Relaxed structures from a DFT study of In on Al's site at the 1/2⟨110⟩ edge dislocation in Al (Fm-3m)

They can include metastable forms and reference structures, such as a clean host or a free molecule. Learned potentials proposed many of the starting structures, and made any amorphous part.

The defect in the perfect supercell (Al287In), relaxed in PBEsol with the first 48 atoms held:
288
Lattice="22.7141 0 0 11.357 20.8642 0 0 0 9.8355" pbc="T T T"
Al 5.679 6.955 0
Al 8.518 6.955 0
Al 11.357 6.955 0
Al 14.196 6.955 0
Al 9.937 2.318 0.82
Al 18.455 9.273 0.82
Al 21.294 9.273 0.82
Al 24.134 9.273 0.82
Al 21.294 16.228 0.82
Al 8.518 4.637 1.639
Al 11.357 4.637 1.639
Al 19.875 11.591 1.639
Al 22.714 11.591 1.639
Al 9.937 0 2.459
Al 7.098 6.955 2.459
Al 9.937 6.955 2.459
Al 12.777 6.955 2.459
Al 21.294 13.91 2.459
Al 17.036 9.273 3.279
Al 19.875 9.273 3.279
Al 22.714 9.273 3.279
Al 25.553 9.273 3.279
Al 9.937 4.637 4.098
Al 21.294 11.591 4.098
Al 5.679 6.955 4.918
Al 8.518 6.955 4.918
Al 11.357 6.955 4.918
Al 14.196 6.955 4.918
Al 9.937 2.318 5.737
Al 18.455 9.273 5.737
Al 21.294 9.273 5.737
Al 24.134 9.273 5.737
Al 21.294 16.228 5.737
Al 8.518 4.637 6.557
Al 11.357 4.637 6.557
Al 19.875 11.591 6.557
Al 22.714 11.591 6.557
Al 9.937 0 7.377
Al 7.098 6.955 7.377
Al 9.937 6.955 7.377
Al 12.777 6.955 7.377
Al 21.294 13.91 7.377
Al 17.036 9.273 8.196
Al 19.875 9.273 8.196
Al 22.714 9.273 8.196
Al 25.553 9.273 8.196
Al 9.937 4.637 9.016
Al 21.294 11.591 9.016
Al 2.858 0.009 0.003
Al 5.688 0.004 0.001
Al 11.354 0.002 0.001
Al 14.187 0.004 0.003
Al 17.017 0.01 0.004
Al 0.039 0.063 0.018
Al 19.838 0.064 0.018
Al 17.035 6.958 0
Al 22.715 6.959 -0.001
Al 25.555 6.958 -0.001
Al 8.513 13.889 0.005
Al 11.359 13.889 0.005
Al 14.198 13.906 0.001
Al 19.876 13.908 0
Al 22.712 13.909 0.001
Al 25.549 13.908 0
Al 28.39 13.907 0.001
Al 1.435 2.343 0.823
Al 4.267 2.325 0.82
Al 7.102 2.321 0.82
Al 12.772 2.321 0.82
Al 15.608 2.325 0.821
Al 18.441 2.343 0.824
Al 21.295 2.34 0.819
Al 7.096 9.269 0.821
Al 9.937 9.269 0.822
Al 12.777 9.269 0.821
Al 15.616 9.273 0.82
Al 26.972 9.273 0.82
Al 12.776 16.227 0.817
Al 15.62 16.226 0.818
Al 18.458 16.226 0.819
Al 24.13 16.226 0.821
Al 26.967 16.227 0.82
Al 29.811 16.227 0.819
Al 9.937 16.165 0.863
Al 2.845 4.646 1.64
Al 5.682 4.639 1.639
Al 14.194 4.64 1.64
Al 17.03 4.646 1.641
Al 19.873 4.647 1.639
Al 22.717 4.648 1.638
Al 8.515 11.582 1.644
Al 11.358 11.582 1.643
Al 14.197 11.589 1.639
Al 17.037 11.59 1.638
Al 25.551 11.591 1.638
Al 28.391 11.589 1.64
Al 14.218 18.549 1.641
Al 17.046 18.546 1.64
Al 19.878 18.545 1.639
Al 22.711 18.546 1.64
Al 25.541 18.546 1.643
Al 28.369 18.549 1.643
Al 11.398 18.546 1.695
Al 31.192 18.545 1.697
Al 21.295 0.002 2.45
Al 1.436 0.011 2.462
Al 4.268 0.004 2.461
Al 7.103 0.003 2.459
Al 12.771 0.003 2.461
Al 15.606 0.004 2.463
Al 18.438 0.012 2.464
Al 4.261 6.958 2.459
Al 15.614 6.957 2.459
Al 18.455 6.958 2.459
Al 21.295 6.96 2.458
Al 24.135 6.959 2.459
Al 9.936 13.886 2.475
Al 12.777 13.906 2.459
Al 15.618 13.907 2.456
Al 18.457 13.908 2.458
Al 24.131 13.909 2.459
Al 26.969 13.908 2.458
Al 29.811 13.907 2.461
Al 2.845 2.325 3.28
Al 5.682 2.321 3.279
Al 8.519 2.32 3.279
Al 11.355 2.32 3.28
Al 14.192 2.321 3.281
Al 17.03 2.325 3.283
Al 19.873 2.326 3.273
Al 22.717 2.325 3.271
Al 5.678 9.273 3.279
Al 8.516 9.269 3.28
Al 11.357 9.269 3.28
Al 14.196 9.273 3.279
Al 11.36 16.219 3.294
Al 14.203 16.225 3.272
Al 17.04 16.226 3.277
Al 19.876 16.226 3.278
Al 22.711 16.227 3.279
Al 25.547 16.226 3.279
Al 28.385 16.224 3.275
Al 31.227 16.219 3.295
Al 4.262 4.639 4.099
Al 7.1 4.637 4.098
Al 12.775 4.638 4.098
Al 15.613 4.639 4.1
Al 18.454 4.641 4.098
Al 21.295 4.647 4.092
Al 24.136 4.641 4.097
Al 7.096 11.587 4.099
Al 9.936 11.581 4.104
Al 12.778 11.587 4.098
Al 15.618 11.589 4.097
Al 18.456 11.59 4.098
Al 24.132 11.591 4.098
Al 26.97 11.589 4.097
Al 12.805 18.547 4.097
Al 15.63 18.546 4.097
Al 18.462 18.545 4.097
Al 21.294 18.546 4.098
Al 24.127 18.547 4.099
Al 26.958 18.546 4.1
Al 29.783 18.546 4.099
Al 32.651 18.546 4.098
Al 0.004 0.009 4.901
Al 2.846 0.004 4.921
Al 5.684 0.002 4.918
Al 8.52 0.001 4.918
Al 11.355 0.002 4.918
Al 14.191 0.002 4.92
Al 17.029 0.003 4.925
Al 19.871 0.009 4.903
Al 17.036 6.955 4.918
Al 19.875 6.959 4.916
Al 22.715 6.959 4.917
Al 25.554 6.955 4.918
Al 8.514 13.903 4.925
Al 11.358 13.902 4.924
Al 14.201 13.903 4.914
Al 17.039 13.907 4.916
Al 19.876 13.909 4.917
Al 22.712 13.908 4.918
Al 25.549 13.907 4.917
Al 28.386 13.903 4.916
Al 1.421 2.321 5.735
Al 4.262 2.321 5.739
Al 7.1 2.319 5.737
Al 12.775 2.32 5.739
Al 15.613 2.321 5.74
Al 18.454 2.321 5.738
Al 21.295 2.341 5.721
Al 7.097 9.269 5.737
Al 9.937 9.268 5.739
Al 12.777 9.27 5.738
Al 15.617 9.271 5.737
Al 26.971 9.271 5.737
Al 9.936 16.226 5.747
Al 12.793 16.216 5.733
Al 15.625 16.224 5.733
Al 18.46 16.226 5.735
Al 24.128 16.225 5.737
Al 26.963 16.224 5.736
Al 29.796 16.217 5.734
Al 11.396 18.547 6.5
Al 31.19 18.546 6.502
Al 2.841 4.639 6.556
Al 5.681 4.637 6.558
Al 14.195 4.638 6.558
Al 17.034 4.639 6.557
Al 19.874 4.646 6.553
Al 22.717 4.646 6.553
Al 8.515 11.58 6.558
Al 11.358 11.581 6.558
Al 14.201 11.582 6.555
Al 17.038 11.588 6.557
Al 25.55 11.589 6.557
Al 28.387 11.582 6.556
Al 14.219 18.543 6.553
Al 17.047 18.546 6.554
Al 19.877 18.546 6.556
Al 22.711 18.547 6.558
Al 25.542 18.546 6.556
Al 28.37 18.544 6.556
Al 21.294 0.063 7.333
Al 1.42 0.001 7.377
Al 4.264 0.001 7.377
Al 7.102 0.002 7.376
Al 12.773 0.003 7.378
Al 15.611 0.002 7.379
Al 18.455 0.001 7.379
Al 4.259 6.955 7.377
Al 15.616 6.955 7.376
Al 18.455 6.959 7.375
Al 21.295 6.959 7.375
Al 24.135 6.959 7.376
Al 9.936 13.888 7.377
Al 12.79 13.885 7.372
Al 15.623 13.903 7.375
Al 18.459 13.907 7.376
Al 24.129 13.906 7.377
Al 26.964 13.903 7.376
Al 29.797 13.885 7.373
Al 2.842 2.321 8.195
Al 5.682 2.32 8.197
Al 8.519 2.319 8.196
Al 11.355 2.32 8.197
Al 14.193 2.321 8.198
Al 17.033 2.322 8.195
Al 19.872 2.339 8.192
Al 22.718 2.339 8.192
Al 5.676 9.27 8.197
Al 8.516 9.269 8.197
Al 11.357 9.27 8.198
Al 14.197 9.27 8.197
Al 11.393 16.164 8.178
Al 14.214 16.218 8.193
Al 17.044 16.224 8.193
Al 19.877 16.226 8.196
Al 22.711 16.227 8.197
Al 25.543 16.224 8.196
Al 28.374 16.219 8.193
Al 31.192 16.166 8.178
Al 4.262 4.639 9.015
Al 7.1 4.638 9.016
Al 12.775 4.638 9.016
Al 15.613 4.639 9.016
Al 18.452 4.646 9.013
Al 21.296 4.646 9.013
Al 24.138 4.646 9.014
Al 7.094 11.582 9.018
Al 9.936 11.581 9.019
Al 12.779 11.582 9.018
Al 15.618 11.589 9.016
Al 18.457 11.589 9.016
Al 24.132 11.59 9.016
Al 26.97 11.589 9.017
Al 12.853 18.547 9.016
Al 15.645 18.546 9.015
Al 18.465 18.546 9.014
Al 21.294 18.546 9.016
Al 24.123 18.546 9.017
Al 26.943 18.546 9.017
Al 29.735 18.546 9.016
In 32.651 18.546 9.016
Al 8.52 0.001 9.834
Al 19.875 6.958 9.834
Al 17.038 13.907 9.834
